Relaxed point defects in In2BeGeN4 (Pmn21)

Each is one defect in a periodic cell, named by the atoms that it adds and removes. Nearby atoms may have rearranged, and its site needn't be the most stable one. Unless it was free, the lattice is the bulk crystal's, which may come from another functional.

N in place of one Be atom (Be7Ge8In16N33, charge -2, atomic moments summing to 0.7 μB), loosely relaxed in r2SCAN+rVV10:
64
Lattice="6.4436 5.6949 -5.256 6.4436 -5.6949 -5.256 -6.4436 5.6949 -5.256" pbc="T T T"
N 6.461 4.987 -13.988
In 4.862 3.891 -13.14
In 8.081 3.895 -13.109
Be 3.215 6.633 -13.112
N 3.207 6.501 -11.354
N 6.469 0.801 -11.118
N 1.918 3.718 -11.116
N 4.859 4.01 -10.978
N 7.765 4.04 -10.965
N 1.627 9.654 -10.937
N 0.46 3.802 -10.786
In 8.148 1.955 -10.565
In 4.81 1.915 -10.517
Be 6.366 4.845 -10.47
Ge 3.288 4.882 -10.46
Be 0.001 10.506 -10.462
In 1.656 1.65 -10.434
In 1.593 7.54 -10.417
N 0.193 4.325 -9.655
N 6.447 -0.698 -8.696
N 3.24 -0.646 -8.656
N 6.423 4.933 -8.696
N 9.685 -0.636 -8.63
N 3.216 5.048 -8.604
N 4.768 1.794 -8.381
N 8.138 1.806 -8.41
N -1.636 1.819 -8.328
N 1.641 1.796 -8.31
N -1.647 7.472 -8.286
N 1.625 7.462 -8.268
In 8.071 -1.836 -7.985
In -1.438 4.02 -8.044
Be 3.234 0.901 -7.856
Ge 6.466 1.007 -7.902
In 1.501 3.983 -7.894
Be -3.221 6.593 -7.856
In 4.869 -1.771 -7.793
Ge -0.015 0.942 -7.85
In 4.812 3.864 -7.812
In 8.072 3.871 -7.83
Ge -0.02 6.474 -7.751
Be 3.235 6.607 -7.818
N 3.191 0.771 -6.117
N 6.448 0.97 -6.104
N -3.176 6.436 -6.141
N 3.234 6.42 -6.118
N -0.045 0.738 -5.99
N 4.079 -2.107 -5.926
N -1.535 4.004 -5.771
N 4.84 3.919 -5.663
N 1.572 3.984 -5.693
In -1.627 1.936 -5.267
In 1.59 1.88 -5.292
Ge -3.161 4.804 -5.251
In 4.848 -3.886 -5.221
Ge 2.989 -0.863 -5.239
In 4.813 1.78 -5.183
Ge 3.223 4.819 -5.235
Be -0.007 4.903 -5.181
N 3.219 -0.655 -3.386
N 1.628 1.75 -3.123
N -1.611 1.8 -3.107
Ge -0.012 0.905 -2.622
N -0.004 0.651 -0.758

N in place of one Ge atom (Be8Ge7In16N33, charge +1), loosely relaxed in r2SCAN+rVV10:
64
Lattice="6.4436 5.6949 -5.256 6.4436 -5.6949 -5.256 -6.4436 5.6949 -5.256" pbc="T T T"
N 6.294 5.294 -13.765
In 4.759 3.819 -13.126
In 7.983 4.047 -13.108
N 3.169 6.452 -11.397
N 1.576 3.915 -11.015
N 4.839 3.922 -10.981
N 7.995 3.952 -10.959
N 1.5 9.661 -10.936
In 4.785 1.799 -10.487
In 8.053 1.838 -10.54
Be 6.405 4.676 -10.526
Be 0.024 4.813 -10.493
Ge 3.19 4.798 -10.51
In 1.58 7.548 -10.455
In 1.626 1.809 -10.354
N 6.426 4.936 -8.808
N 0.02 4.982 -8.761
N 6.441 -0.778 -8.737
N 3.213 -0.664 -8.663
N 3.246 5.123 -8.669
N 9.628 -0.688 -8.633
N 8.111 1.744 -8.361
N -1.65 7.446 -8.374
N -1.213 1.624 -8.267
N 4.918 1.768 -8.34
N 2.057 1.929 -8.317
N 1.585 7.584 -8.307
In 8.013 -1.957 -7.927
In 4.805 -1.829 -7.871
Be 3.316 0.946 -7.893
Ge 6.478 0.865 -7.866
In 1.648 3.918 -7.928
In 4.793 3.868 -7.914
In 8.012 3.853 -7.871
Ge -0.001 6.622 -7.864
Be 3.278 6.622 -7.857
Be 9.342 0.724 -7.782
In -1.52 3.883 -7.838
N -0.483 0.664 -7.733
N -0.183 0.634 -6.407
N -3.256 6.444 -6.162
N 3.255 0.685 -6.128
N 3.25 6.469 -6.1
N 6.448 0.673 -6.006
N -0.016 6.38 -6.008
N 4.848 -1.816 -5.678
N -1.62 3.926 -5.717
N 1.557 3.969 -5.743
N 4.859 3.97 -5.704
In 1.574 1.817 -5.602
Be 6.393 4.875 -5.389
In -1.655 1.831 -5.286
In 4.816 1.829 -5.278
Ge -3.262 4.817 -5.265
In 4.902 -3.922 -5.228
Ge 3.22 -0.928 -5.212
Be 0.01 4.823 -5.215
Ge 3.193 4.808 -5.249
N 3.243 -0.771 -3.353
N 1.633 1.697 -3.32
N -1.613 1.773 -3.138
Ge 0.035 0.899 -2.7
Be 3.204 0.844 -2.642
N 0.054 0.702 -0.827

N in place of one Ge atom (Be8Ge7In16N33, charge -1), loosely relaxed in r2SCAN+rVV10:
64
Lattice="6.4436 5.6949 -5.256 6.4436 -5.6949 -5.256 -6.4436 5.6949 -5.256" pbc="T T T"
N 6.294 5.246 -13.868
In 4.814 3.862 -13.131
In 7.966 4.089 -13.137
Be 3.204 6.5 -13.087
N 3.156 6.443 -11.362
N 1.54 3.908 -11.015
N 4.793 3.904 -10.967
N 7.991 3.972 -10.983
N 1.513 9.658 -10.925
In 8.032 1.856 -10.555
Be 6.357 4.751 -10.567
In 4.758 1.799 -10.45
Be 0.011 4.807 -10.492
Ge 3.156 4.793 -10.504
In 1.599 7.544 -10.434
In 1.6 1.801 -10.343
N 6.391 4.935 -8.798
N 6.464 -0.791 -8.734
N 3.24 -0.656 -8.672
N -0.022 4.952 -8.749
N 3.214 5.14 -8.662
N 9.611 -0.739 -8.627
N 8.181 1.754 -8.374
N 2.335 2.083 -8.437
N -1.678 7.445 -8.376
N 5.015 1.745 -8.319
N 1.554 7.583 -8.286
N -1.596 1.513 -8.244
In 8.037 -1.973 -7.922
In 4.822 -1.824 -7.872
N -0.318 0.836 -7.877
Be 3.403 0.934 -7.88
Ge 6.578 0.853 -7.861
In -1.565 3.748 -7.89
In 4.742 3.838 -7.925
In 1.62 3.932 -7.902
In 7.988 3.854 -7.868
Ge -0.051 6.606 -7.862
Be 3.253 6.628 -7.845
N -0.159 0.637 -6.382
N -3.265 6.439 -6.163
N 3.265 0.701 -6.129
N 3.225 6.458 -6.1
N 6.471 0.671 -5.992
N -0.038 6.378 -6.001
N 4.835 -1.804 -5.697
N -1.611 3.906 -5.738
N 1.552 3.946 -5.737
N 4.843 3.969 -5.721
In 1.533 1.771 -5.574
In -1.631 1.785 -5.297
In 4.831 1.838 -5.284
Ge -3.239 4.803 -5.279
In 4.849 -3.911 -5.181
Ge 3.214 -0.915 -5.218
Be -0.002 4.809 -5.22
Ge 3.182 4.796 -5.233
Be 6.375 4.923 -5.225
N 3.233 -0.779 -3.352
N 1.616 1.672 -3.292
N -1.626 1.78 -3.129
Ge 0.002 0.888 -2.669
Be 3.204 0.833 -2.644
N 0.016 0.723 -0.788

N in place of one Ge atom (Be8Ge7In16N33, charge -3), loosely relaxed in r2SCAN+rVV10:
64
Lattice="6.4436 5.6949 -5.256 6.4436 -5.6949 -5.256 -6.4436 5.6949 -5.256" pbc="T T T"
N 4.81 7.123 -13.231
In 4.924 4.051 -13.131
In 8.003 4.061 -13.141
N 5.762 6.251 -12.753
N 3.047 6.496 -11.322
N 1.716 9.645 -11.181
N 1.541 3.916 -11.009
N 4.803 3.977 -10.956
N 8.013 4.044 -10.982
In 4.793 1.858 -10.567
In 8.081 1.897 -10.615
Ge 3.135 4.843 -10.509
Be 0.009 4.868 -10.505
Be 6.343 4.867 -10.486
In 1.584 1.797 -10.325
In 1.491 7.691 -10.345
N 0.028 9.634 -9.22
N 0.011 5.009 -8.77
N 6.423 4.955 -8.766
N 6.473 -0.766 -8.719
N 3.249 -0.643 -8.695
N 3.237 5.11 -8.665
N 9.622 -0.715 -8.644
N 4.943 1.743 -8.414
N 8.137 1.74 -8.432
N 2.051 1.953 -8.302
N -1.704 7.447 -8.272
N 1.71 7.463 -8.2
In 4.77 3.827 -8.007
In 8.084 3.848 -8.018
In 8.061 -1.957 -7.924
In 4.83 -1.809 -7.874
Ge 6.519 0.892 -7.867
Be 3.355 0.969 -7.892
In -1.512 3.757 -7.914
In 1.625 3.948 -7.914
Be -3.202 6.562 -7.889
Ge -0.012 6.644 -7.866
Be 9.542 0.82 -7.793
Be 3.249 6.624 -7.818
N -0.272 0.709 -6.114
N 3.3 0.78 -6.122
N -3.27 6.501 -6.148
N 3.3 6.513 -6.054
N 6.431 0.751 -5.997
N -0.003 6.409 -6
N 4.717 3.95 -5.9
N 4.87 -1.761 -5.738
N -1.555 3.989 -5.736
N 1.536 4.005 -5.741
In 1.519 1.817 -5.631
Be 6.444 4.69 -5.392
Ge 3.276 -0.85 -5.254
Ge -3.199 4.847 -5.322
Ge 3.184 4.831 -5.266
In -1.767 1.896 -5.224
In 4.837 1.95 -5.157
Be 0.01 4.841 -5.218
In 4.923 -3.892 -5.033
N 3.297 -0.717 -3.398
N 1.61 1.695 -3.277
N -1.632 1.784 -3.075
Ge 0.011 0.908 -2.629
N 0.017 0.651 -0.746

N in place of one Ge atom (Be8Ge7In16N33, charge +2, atomic moments summing to 0.7 μB), loosely relaxed in r2SCAN+rVV10:
64
Lattice="6.4436 5.6949 -5.256 6.4436 -5.6949 -5.256 -6.4436 5.6949 -5.256" pbc="T T T"
N 6.332 5.273 -13.789
In 4.755 3.827 -13.135
In 8.008 3.986 -13.111
N 3.17 6.456 -11.396
N 1.576 3.927 -11.014
N 4.836 3.929 -10.996
N 8.005 3.944 -10.97
N 1.508 9.668 -10.915
In 1.611 1.82 -10.505
In 4.81 1.81 -10.504
In 8.039 1.837 -10.535
Be 6.422 4.695 -10.542
Be 0.001 4.813 -10.495
Ge 3.198 4.799 -10.515
In 1.57 7.543 -10.464
N 6.437 4.943 -8.817
N 0.012 4.969 -8.763
N 6.418 -0.769 -8.741
N 3.233 5.074 -8.662
N 3.211 -0.67 -8.648
N 9.627 -0.676 -8.64
N 8.063 1.752 -8.357
N 2.13 1.95 -8.438
N -1.646 7.453 -8.375
N -1.082 1.68 -8.31
N 4.86 1.783 -8.345
N 1.601 7.541 -8.317
In 7.998 -1.918 -7.926
In 4.806 -1.849 -7.872
Be 3.348 0.887 -7.869
Ge 6.436 0.873 -7.87
In 1.622 3.944 -7.893
In 4.826 3.89 -7.891
In 8.018 3.863 -7.856
Be -3.221 6.537 -7.883
Ge -0.005 6.613 -7.87
Be 3.237 6.613 -7.86
N -0.405 0.671 -7.755
Be 9.298 0.716 -7.778
In -1.539 3.891 -7.838
N -0.119 0.639 -6.398
N -3.232 6.439 -6.157
N 3.217 0.703 -6.127
N 3.232 6.462 -6.105
N 6.433 0.676 -6.013
N -0.016 6.369 -6.015
N 4.844 -1.81 -5.684
N -1.619 3.925 -5.718
N 1.557 3.939 -5.737
N 4.857 3.97 -5.685
In 1.586 1.812 -5.419
In -1.651 1.828 -5.299
In 4.813 1.829 -5.279
Ge 3.191 4.808 -5.253
Be 6.398 4.884 -5.321
In 4.873 -3.917 -5.236
Ge 3.215 -0.929 -5.22
Ge -3.251 4.813 -5.249
Be -0.028 4.822 -5.219
N 3.239 -0.759 -3.358
N 1.626 1.709 -3.237
N -1.63 1.758 -3.15
Ge 0.001 0.89 -2.688
N 0.025 0.698 -0.821

N in place of one Ge atom (Be8Ge7In16N33, charge -2, atomic moments summing to 0.7 μB), loosely relaxed in r2SCAN+rVV10:
64
Lattice="6.4436 5.6949 -5.256 6.4436 -5.6949 -5.256 -6.4436 5.6949 -5.256" pbc="T T T"
In 4.909 4.009 -13.152
In 8.021 4.012 -13.137
N 3.089 6.512 -11.346
N 1.713 9.642 -11.169
N 1.555 3.918 -11.009
N 4.813 3.986 -10.987
N 8.005 4.032 -10.982
In 4.798 1.863 -10.563
In 8.061 1.884 -10.597
Be 0.017 4.842 -10.486
Ge 3.149 4.852 -10.525
Be 6.339 4.856 -10.526
In 1.503 7.673 -10.37
In 1.601 1.801 -10.32
N 0.034 9.678 -9.193
N 0.008 4.969 -8.751
N 6.42 4.977 -8.795
N 6.473 -0.771 -8.703
N 3.256 -0.656 -8.669
N 9.641 -0.68 -8.651
N 3.242 5.106 -8.681
N 4.934 1.747 -8.406
N 8.121 1.748 -8.421
N 2.017 1.922 -8.281
N -1.698 7.422 -8.284
N 1.702 7.439 -8.228
N -1.584 1.637 -8.097
In 4.781 3.838 -8.007
In 8.056 3.853 -8.008
In 8.075 -1.94 -7.924
Ge 6.509 0.888 -7.86
Be 3.346 0.956 -7.884
In 1.648 3.934 -7.913
Be -3.205 6.561 -7.887
Ge -0.008 6.628 -7.868
In 4.843 -1.812 -7.838
Be 9.544 0.86 -7.812
In -1.537 3.846 -7.832
Be 3.234 6.606 -7.827
N -0.739 0.652 -7.526
N -0.288 0.749 -6.202
N 3.296 0.747 -6.116
N -3.264 6.495 -6.139
N 3.268 6.491 -6.069
N 6.43 0.726 -5.989
N -0.009 6.398 -6.001
N 4.724 3.941 -5.896
N 4.865 -1.821 -5.669
N -1.558 3.992 -5.692
N 1.53 3.991 -5.736
In 1.535 1.817 -5.622
Be 6.47 4.687 -5.381
Ge -3.208 4.849 -5.291
Ge 3.181 4.813 -5.269
Ge 3.262 -0.877 -5.233
In -1.76 1.909 -5.189
In 4.836 1.933 -5.169
Be 0.005 4.838 -5.199
In 4.906 -3.954 -5.1
N 3.278 -0.728 -3.383
N 1.62 1.707 -3.286
N -1.626 1.786 -3.06
Ge 0.024 0.915 -2.636
N 0.039 0.648 -0.751

N in place of one In atom (Be8Ge8In15N33, charge +2), loosely relaxed in r2SCAN+rVV10:
64
Lattice="6.4436 5.6949 -5.256 6.4436 -5.6949 -5.256 -6.4436 5.6949 -5.256" pbc="T T T"
N 6.413 4.843 -13.997
In 4.767 3.832 -13.12
In 8.041 3.843 -13.067
N 3.289 6.53 -11.391
N 2.702 0.88 -11.072
N 4.879 3.97 -10.973
N 8.029 3.95 -10.939
N 1.595 4.075 -10.875
N 1.543 9.595 -10.944
In 8.036 1.817 -10.524
In 4.632 1.885 -10.489
Be 6.493 4.823 -10.511
Be 0.033 4.865 -10.495
Ge 3.246 4.866 -10.535
In 1.635 7.474 -10.478
N 1.495 1.155 -10.423
Be 0.008 10.299 -10.403
N 1.458 1.53 -9.166
N 6.49 -0.762 -8.759
N -0.058 4.984 -8.752
N 9.64 -0.69 -8.67
N 6.501 4.974 -8.729
N 3.301 5.065 -8.663
N 3.238 -0.731 -8.574
N 4.836 1.749 -8.351
N -1.693 1.78 -8.416
N 8.101 1.759 -8.369
N -1.711 7.43 -8.317
N 1.618 7.438 -8.31
In 1.631 3.895 -8.186
Ge -0.148 0.827 -8.018
In 4.912 -1.848 -7.868
Ge 6.491 0.891 -7.89
Be 9.642 0.898 -7.889
In 8.07 3.833 -7.872
In -1.623 3.879 -7.881
In 4.874 3.886 -7.896
Be 3.573 0.72 -7.797
Ge -0.044 6.6 -7.835
Be 3.24 6.554 -7.82
In 8.067 -1.828 -7.736
N 0.057 0.742 -6.159
N 3.249 0.769 -6.153
N 3.28 6.482 -6.107
N 6.437 0.729 -6.028
N -0.132 6.445 -5.974
N 6.794 -4.857 -5.864
N 1.601 3.981 -5.944
N 4.862 -1.713 -5.723
N -1.662 4.026 -5.723
N 4.898 3.982 -5.739
In 1.643 1.927 -5.379
In 4.902 -3.799 -5.297
In -1.552 1.866 -5.251
In 4.841 1.862 -5.253
Ge 3.222 4.812 -5.282
Ge 3.219 -0.875 -5.244
Ge -3.312 4.748 -5.154
Be -0.06 4.878 -5.24
N 3.203 -0.656 -3.372
N 1.715 1.821 -3.209
N -1.493 1.745 -3.037
Be 3.151 0.944 -2.809
Ge 0.179 0.928 -2.659

N in place of one In atom (Be8Ge8In15N33, charge -2), loosely relaxed in r2SCAN+rVV10:
64
Lattice="6.4436 5.6949 -5.256 6.4436 -5.6949 -5.256 -6.4436 5.6949 -5.256" pbc="T T T"
N 6.464 4.93 -14.016
In 4.834 3.896 -13.139
In 8.066 3.869 -13.131
N 3.269 6.517 -11.412
N 4.831 3.921 -10.984
N 8.05 3.93 -10.98
N 1.578 9.545 -10.967
N 1.572 4.117 -10.919
N 1.596 1.194 -10.791
In 4.547 1.822 -10.548
In 8.069 1.82 -10.545
Be 6.444 4.791 -10.488
Be 0.03 4.874 -10.514
Ge 3.217 4.853 -10.539
In 1.626 7.461 -10.479
Be 0.093 10.448 -10.473
N 6.462 4.909 -8.766
N -0.043 5 -8.765
N 6.484 -0.769 -8.74
N 3.228 -0.684 -8.652
N 3.262 5.069 -8.661
N 9.647 -0.69 -8.642
N -1.573 1.749 -8.413
N 8.089 1.748 -8.386
N 4.788 1.758 -8.384
N 1.623 7.446 -8.307
N -1.684 7.463 -8.307
In 1.61 3.834 -8.141
In 4.857 -1.819 -7.893
Ge 0.062 0.892 -7.882
Ge 6.44 0.898 -7.913
Be 9.676 0.878 -7.895
N 1.684 1.776 -7.944
In -1.584 3.842 -7.896
In 8.05 3.828 -7.873
In 4.831 3.865 -7.903
In 8.066 -1.89 -7.758
Be 3.21 0.881 -7.829
Ge -0.039 6.599 -7.834
Be 3.277 6.574 -7.829
N -3.647 6.457 -6.177
N 3.303 0.706 -6.084
N 3.345 6.516 -6.087
N -0.035 0.617 -6.008
N 6.418 0.749 -6.044
N -0.115 6.449 -5.966
N 1.59 4.069 -5.843
N 4.9 -1.769 -5.734
N -1.573 3.968 -5.736
N 4.885 3.987 -5.734
In 1.626 1.905 -5.515
In 5.112 -3.879 -5.315
In -1.571 1.849 -5.254
Ge -3.265 4.78 -5.258
Ge 3.215 4.84 -5.263
Ge 3.255 -0.92 -5.236
In 4.825 1.868 -5.227
Be 0.021 4.851 -5.243
N 3.22 -0.716 -3.373
N 1.673 1.79 -3.289
N -1.586 1.759 -3.085
Ge 0.109 0.903 -2.722
Be 3.103 0.886 -2.7
N 0.401 0.638 -0.814

N in place of one In atom (Be8Ge8In15N33, charge +1, atomic moments summing to 0.7 μB), loosely relaxed in r2SCAN+rVV10:
64
Lattice="6.4436 5.6949 -5.256 6.4436 -5.6949 -5.256 -6.4436 5.6949 -5.256" pbc="T T T"
N 6.416 4.832 -13.995
In 4.772 3.842 -13.125
In 8.042 3.839 -13.072
N 3.287 6.536 -11.392
N 2.729 0.881 -11.042
N 4.881 3.98 -10.973
N 8.031 3.954 -10.937
N 1.595 4.083 -10.9
N 1.555 9.595 -10.946
In 8.039 1.821 -10.525
In 4.627 1.888 -10.502
Be 6.492 4.835 -10.504
Be 0.023 4.874 -10.499
Ge 3.239 4.872 -10.542
In 1.632 7.485 -10.481
N 1.504 1.209 -10.401
Be 0.025 10.388 -10.43
N 1.448 1.569 -9.072
N 6.488 -0.762 -8.762
N -0.051 4.975 -8.755
N 9.636 -0.691 -8.68
N 3.266 5.047 -8.666
N 6.497 4.983 -8.714
N 3.244 -0.745 -8.571
N 4.826 1.747 -8.355
N -1.676 1.762 -8.408
N 8.097 1.759 -8.37
In 1.614 3.774 -8.278
N -1.705 7.43 -8.314
N 1.618 7.435 -8.313
Ge -0.089 0.828 -8.023
In 4.91 -1.858 -7.871
Ge 6.482 0.891 -7.893
Be 9.657 0.897 -7.895
In 8.069 3.836 -7.866
In -1.613 3.867 -7.881
In 4.857 3.89 -7.904
Be 3.539 0.724 -7.81
Be 3.222 6.541 -7.827
Ge -0.035 6.583 -7.841
In 8.069 -1.829 -7.744
N 3.249 0.772 -6.151
N 0.062 0.737 -6.149
N 3.278 6.488 -6.11
N 6.432 0.737 -6.028
N 1.597 3.974 -5.964
N -0.128 6.446 -5.977
N 6.771 -4.916 -5.831
N 4.863 -1.715 -5.723
N -1.651 4.021 -5.722
N 4.895 3.997 -5.747
In 1.64 1.929 -5.365
In 4.918 -3.808 -5.292
In -1.546 1.864 -5.255
In 4.84 1.88 -5.253
Ge 3.207 4.809 -5.299
Be -0.052 4.87 -5.252
Ge 3.224 -0.872 -5.241
Ge -3.306 4.771 -5.162
N 3.208 -0.657 -3.365
N 1.711 1.814 -3.192
N -1.507 1.738 -3.045
Be 3.154 0.945 -2.785
Ge 0.169 0.934 -2.613

N in place of one In atom (Be8Ge8In15N33, charge -1, atomic moments summing to 0.7 μB), loosely relaxed in r2SCAN+rVV10:
64
Lattice="6.4436 5.6949 -5.256 6.4436 -5.6949 -5.256 -6.4436 5.6949 -5.256" pbc="T T T"
N 6.466 4.944 -14.018
In 4.837 3.898 -13.143
In 8.055 3.871 -13.119
Be 3.231 6.574 -13.143
N 3.262 6.514 -11.399
N 4.832 3.929 -10.988
N 8.049 3.935 -10.977
N 1.567 9.55 -10.971
N 1.577 4.058 -10.938
N 1.6 1.175 -10.796
In 4.574 1.837 -10.543
In 8.069 1.822 -10.546
Ge 3.209 4.839 -10.54
Be 6.442 4.798 -10.483
Be 0.035 4.853 -10.515
In 1.618 7.457 -10.478
Be 0.077 10.442 -10.472
N 6.466 4.903 -8.756
N -0.033 4.996 -8.765
N 6.476 -0.767 -8.749
N 3.262 5.07 -8.665
N 3.222 -0.686 -8.646
N 9.655 -0.686 -8.646
N 8.089 1.739 -8.387
N -1.577 1.754 -8.396
N 4.788 1.755 -8.384
N -1.681 7.462 -8.31
N 1.627 7.453 -8.31
In 1.616 3.839 -8.123
N 1.683 1.773 -7.965
In 4.862 -1.81 -7.88
Ge 0.057 0.9 -7.87
Ge 6.44 0.895 -7.912
In -1.582 3.849 -7.905
In 8.055 3.812 -7.885
In 4.825 3.863 -7.906
In 8.067 -1.873 -7.787
Be 3.212 0.886 -7.828
Ge -0.034 6.599 -7.843
Be 3.283 6.571 -7.828
N -3.633 6.435 -6.167
N 3.304 0.709 -6.085
N 3.345 6.515 -6.089
N -0.038 0.637 -5.993
N 6.425 0.734 -6.044
N -0.113 6.453 -5.977
N 1.589 4.069 -5.837
N 4.896 -1.77 -5.729
N -1.615 3.991 -5.74
N 4.886 3.986 -5.736
In 1.633 1.907 -5.517
In 5.081 -3.87 -5.294
Ge 3.217 4.842 -5.262
Ge 3.252 -0.916 -5.234
In -1.583 1.855 -5.245
In 4.836 1.861 -5.23
Ge -3.287 4.752 -5.234
Be 0.018 4.865 -5.242
N 3.217 -0.715 -3.371
N 1.684 1.792 -3.291
N -1.554 1.758 -3.066
Ge 0.13 0.898 -2.754
Be 3.112 0.886 -2.714
N 0.393 0.677 -0.835

N in place of one In atom (Be8Ge8In15N33, charge +3, atomic moments summing to 0.7 μB), loosely relaxed in r2SCAN+rVV10:
64
Lattice="6.4436 5.6949 -5.256 6.4436 -5.6949 -5.256 -6.4436 5.6949 -5.256" pbc="T T T"
N 6.427 4.865 -14.001
In 4.792 3.827 -13.124
In 8.041 3.848 -13.063
N 3.273 6.503 -11.379
N 2.696 0.921 -11.063
N 4.878 3.944 -10.974
N 1.566 4.193 -11.03
N 1.542 9.604 -10.951
N 8.03 3.944 -10.935
In 8.04 1.808 -10.524
In 4.656 1.858 -10.474
Be 6.503 4.819 -10.507
Ge 3.301 4.866 -10.516
In 1.633 7.489 -10.469
N 1.487 1.224 -10.439
Be 0.02 10.305 -10.404
N 1.423 1.653 -9.185
N 6.465 -0.76 -8.77
N 9.67 -0.686 -8.672
N -0.043 4.951 -8.745
N 3.28 5.022 -8.66
N 6.495 4.971 -8.731
N 3.23 -0.714 -8.573
N 8.106 1.748 -8.364
N -1.712 1.777 -8.405
N 4.851 1.74 -8.334
N -1.701 7.425 -8.319
N 1.622 7.436 -8.308
Ge -0.153 0.845 -8.021
In 1.622 3.917 -8.033
In 4.897 -1.856 -7.871
In 8.07 -1.841 -7.898
Ge 6.502 0.88 -7.884
Be 9.647 0.894 -7.886
In 8.07 3.826 -7.88
In -1.636 3.873 -7.876
In 4.886 3.869 -7.889
Be 3.594 0.714 -7.783
Ge -0.039 6.592 -7.845
Be 3.242 6.555 -7.829
N 0.045 0.74 -6.16
N 3.267 0.757 -6.147
N 3.282 6.472 -6.118
N 6.461 0.692 -6.018
N -0.122 6.433 -5.985
N 6.794 -4.836 -5.866
N 1.614 3.968 -5.868
N 4.861 -1.722 -5.721
N -1.676 4.032 -5.722
N 4.918 3.972 -5.737
In 1.649 1.885 -5.38
In 4.888 -3.808 -5.287
In -1.556 1.879 -5.258
In 4.856 1.852 -5.25
Ge 3.256 4.815 -5.278
Ge 3.218 -0.886 -5.236
Be 6.378 -0.844 -5.217
Ge -3.325 4.763 -5.151
Be -0.079 4.879 -5.235
N 3.202 -0.657 -3.369
N 1.712 1.798 -3.211
N -1.507 1.737 -3.047
Be 3.157 0.939 -2.811
Ge 0.163 0.921 -2.659

Be in place of one N atom (Be9Ge8In16N31, charge +1), loosely relaxed in r2SCAN+rVV10:
64
Lattice="6.4436 5.6949 -5.256 6.4436 -5.6949 -5.256 -6.4436 5.6949 -5.256" pbc="T T T"
N 6.477 4.847 -14.169
In 4.868 3.77 -13.339
In 8.038 3.845 -13.174
Be 5.008 5.667 -11.575
N 3.513 6.409 -11.365
N 1.577 3.947 -11
N 8.005 3.927 -10.98
N 4.925 4.07 -11.045
N 1.644 9.615 -11.014
In 1.739 7.522 -10.558
In 1.566 1.824 -10.478
In 4.835 1.832 -10.531
In 8.099 1.798 -10.502
Be -0.007 4.843 -10.482
Ge 3.15 4.769 -10.432
Be 6.539 4.443 -10.297
N 6.447 -0.734 -8.76
N 0.015 4.927 -8.757
N 9.685 -0.688 -8.651
N 6.45 4.912 -8.73
N 3.199 -0.669 -8.643
N 3.201 4.975 -8.609
N -1.709 1.786 -8.49
N 4.805 1.769 -8.372
N -1.633 7.389 -8.386
N 1.671 7.434 -8.396
N 1.526 1.702 -8.317
N 8.103 1.746 -8.339
Be 9.715 0.901 -7.952
In 4.827 -1.767 -7.862
In 8.057 -1.838 -7.921
Ge -0.143 0.753 -7.923
Be 3.105 0.864 -7.851
Ge 6.454 0.904 -7.887
In 8.092 3.85 -7.875
In -1.612 3.85 -7.926
Be -3.242 6.583 -7.863
Ge 0.03 6.574 -7.911
Be 3.222 6.58 -7.858
In 1.569 3.813 -7.842
In 4.825 3.854 -7.848
N 3.085 0.783 -6.109
N 3.232 6.444 -6.14
N -3.243 6.512 -6.107
N 6.502 0.715 -6.018
N 0.017 6.433 -6.042
N -1.589 4.068 -5.767
N 4.837 -1.682 -5.728
N 4.845 3.902 -5.727
N 1.591 3.986 -5.711
In 4.838 -3.826 -5.36
In 1.41 1.845 -5.265
In 4.792 1.782 -5.306
Ge 3.226 4.808 -5.268
Be 6.469 4.771 -5.314
Ge -3.222 4.854 -5.256
Be 0.01 4.876 -5.251
Ge 3.187 -0.862 -5.235
In -1.309 2.076 -5.12
N 3.212 -0.668 -3.386
N 1.664 1.753 -3.074
N -1.649 1.783 -3.003
Ge 0.021 0.902 -2.628
N 0.004 0.649 -0.788

Be in place of one N atom (Be9Ge8In16N31, charge +3), loosely relaxed in r2SCAN+rVV10:
64
Lattice="6.4436 5.6949 -5.256 6.4436 -5.6949 -5.256 -6.4436 5.6949 -5.256" pbc="T T T"
N 6.451 5.02 -14.048
In 8.059 3.792 -13.378
In 4.828 3.907 -13.197
N 3.248 6.455 -11.434
N 8.094 4.068 -11.123
N 1.59 3.968 -10.96
N 4.86 3.976 -11.024
N 1.602 9.653 -10.977
In 4.817 1.871 -10.553
In 8.031 1.898 -10.584
In 1.614 7.513 -10.598
In 1.564 1.857 -10.472
Ge 3.229 4.829 -10.525
Be 6.286 4.798 -10.463
N 6.472 -0.737 -8.799
N -0.043 4.968 -8.798
N 6.437 4.966 -8.782
N 9.646 -0.658 -8.701
N 3.243 -0.642 -8.678
N 3.211 4.998 -8.669
N -1.746 1.817 -8.41
N 4.834 1.772 -8.377
N 8.083 1.814 -8.422
N 1.626 7.421 -8.432
N -1.665 7.488 -8.397
Ge -0.094 1.023 -8.052
In 4.88 -1.861 -7.973
In 1.56 3.844 -8.015
Ge 6.485 0.911 -7.938
Be 9.638 0.898 -7.924
In -1.613 3.905 -7.877
In 4.83 3.889 -7.894
In 8.046 3.9 -7.89
Ge -0.025 6.604 -7.924
Be 3.188 6.566 -7.907
In 8.061 -1.774 -7.84
Be 3.625 0.717 -7.827
Be 1.564 -0.042 -6.312
N 3.074 0.727 -6.191
N 3.195 6.515 -6.179
N 0.145 0.732 -6.141
N 6.405 0.708 -6.074
N -0.02 6.436 -6.063
N -3.261 6.504 -6.116
N 1.576 4.033 -5.861
N 4.925 -1.739 -5.801
N 4.836 3.975 -5.751
N -1.563 3.962 -5.738
In 4.803 -3.837 -5.325
Be 6.45 -0.847 -5.265
In -1.611 1.844 -5.315
In 4.818 1.877 -5.294
Ge -3.2 4.84 -5.296
Be -0.001 4.879 -5.286
Ge 3.211 4.875 -5.309
Be 6.429 4.855 -5.272
Ge 3.369 -0.928 -5.211
In 1.615 2.097 -5.14
N 3.224 -0.645 -3.396
N -1.625 1.746 -3.168
N 1.636 1.802 -3.075
Ge 0.002 0.91 -2.645
Be 3.206 0.939 -2.615
N -0.012 0.707 -0.787
